Relaxed structures: Bi4Te2S

Superlattices of Bi4Te2S and Bi4Se2S were built with (0001) interfaces. Each has n planes of Te and then n of Se, and n was varied. Indices refer to the conventional cell of the ordered crystal (R-3m). Each stands free: its atoms and lattice relaxed, so the two kinds of layer share one in-plane lattice. The two pure crystals are given unstrained, in the same structure.

Bi4Te2S (R-3m), relaxed in LDA (CP2K):
{"group": "R-3m", "cell": {"a": 4.319, "c": 40.425}, "sites": [["Bi", "6c", 0, 0, 0.1461], ["Bi", "6c", 0, 0, 0.293], ["S", "3a", 0, 0, 0], ["Te", "6c", 0, 0, 0.4167]]}

Bi4TeSeS (R3m), 1 + 1 superlattice, relaxed in rVV10 (our DFT code):
{"group": "R3m", "cell": {"a": 4.384, "c": 40.914}, "sites": [["Bi", "3a", 0, 0, 0.1491], ["Bi", "3a", 0, 0, 0.2886], ["Bi", "3a", 0, 0, 0.7062], ["Bi", "3a", 0, 0, 0.8581], ["S", "3a", 0, 0, 0.9969], ["Se", "3a", 0, 0, 0.5847], ["Te", "3a", 0, 0, 0.4164]]}

Bi4TeSeS (R3m), 1 + 1 superlattice, relaxed in HSE06+D3(BJ) (our DFT code):
{"group": "R3m", "cell": {"a": 4.235, "c": 39.407}, "sites": [["Bi", "3a", 0, 0, 0.1418], ["Bi", "3a", 0, 0, 0.2935], ["Bi", "3a", 0, 0, 0.7115], ["Bi", "3a", 0, 0, 0.8515], ["S", "3a", 0, 0, 0.0031], ["Se", "3a", 0, 0, 0.4159], ["Te", "3a", 0, 0, 0.5826]]}

Bi4TeSeS (R3m), 1 + 1 superlattice, relaxed in LDA (CP2K):
{"group": "R3m", "cell": {"a": 4.266, "c": 39.51}, "sites": [["Bi", "3a", 0, 0, 0.1414], ["Bi", "3a", 0, 0, 0.2939], ["Bi", "3a", 0, 0, 0.7116], ["Bi", "3a", 0, 0, 0.8507], ["S", "3a", 0, 0, 0.0033], ["Se", "3a", 0, 0, 0.4164], ["Te", "3a", 0, 0, 0.5828]]}

Bi4TeSeS (R-3m), 2 + 2 superlattice, relaxed in rVV10 (our DFT code):
{"group": "R-3m", "cell": {"a": 4.382, "c": 81.956}, "sites": [["Bi", "6c", 0, 0, 0.1014], ["Bi", "6c", 0, 0, 0.1772], ["Bi", "6c", 0, 0, 0.3227], ["Bi", "6c", 0, 0, 0.3927], ["S", "6c", 0, 0, 0.2529], ["Se", "6c", 0, 0, 0.0409], ["Te", "6c", 0, 0, 0.4566]]}

Bi4TeSeS (R-3m), 2 + 2 superlattice, relaxed in HSE06+D3(BJ) (our DFT code):
{"group": "R-3m", "cell": {"a": 4.235, "c": 78.884}, "sites": [["Bi", "6c", 0, 0, 0.1073], ["Bi", "6c", 0, 0, 0.1774], ["Bi", "6c", 0, 0, 0.3226], ["Bi", "6c", 0, 0, 0.3984], ["S", "6c", 0, 0, 0.2473], ["Se", "6c", 0, 0, 0.4593], ["Te", "6c", 0, 0, 0.0428]]}

Bi4TeSeS (R-3m), 2 + 2 superlattice, relaxed in LDA (CP2K):
{"group": "R-3m", "cell": {"a": 4.265, "c": 79.111}, "sites": [["Bi", "6c", 0, 0, 0.1013], ["Bi", "6c", 0, 0, 0.1773], ["Bi", "6c", 0, 0, 0.3227], ["Bi", "6c", 0, 0, 0.3925], ["S", "6c", 0, 0, 0.253], ["Se", "6c", 0, 0, 0.0402], ["Te", "6c", 0, 0, 0.4569]]}

Bi4Se2S (R-3m), relaxed in rVV10 (our DFT code):
{"group": "R-3m", "cell": {"a": 4.318, "c": 40.349}, "sites": [["Bi", "6c", 0, 0, 0.1446], ["Bi", "6c", 0, 0, 0.29], ["S", "3a", 0, 0, 0], ["Se", "6c", 0, 0, 0.4152]]}

Bi4Se2S (R-3m), relaxed in HSE06+D3(BJ) (our DFT code):
{"group": "R-3m", "cell": {"a": 4.179, "c": 38.888}, "sites": [["Bi", "6c", 0, 0, 0.1444], ["Bi", "6c", 0, 0, 0.2898], ["S", "3a", 0, 0, 0], ["Se", "6c", 0, 0, 0.4158]]}

Bi4Se2S (R-3m), relaxed in LDA (CP2K):
{"group": "R-3m", "cell": {"a": 4.204, "c": 38.847}, "sites": [["Bi", "6c", 0, 0, 0.1445], ["Bi", "6c", 0, 0, 0.2898], ["S", "3a", 0, 0, 0], ["Se", "6c", 0, 0, 0.4164]]}
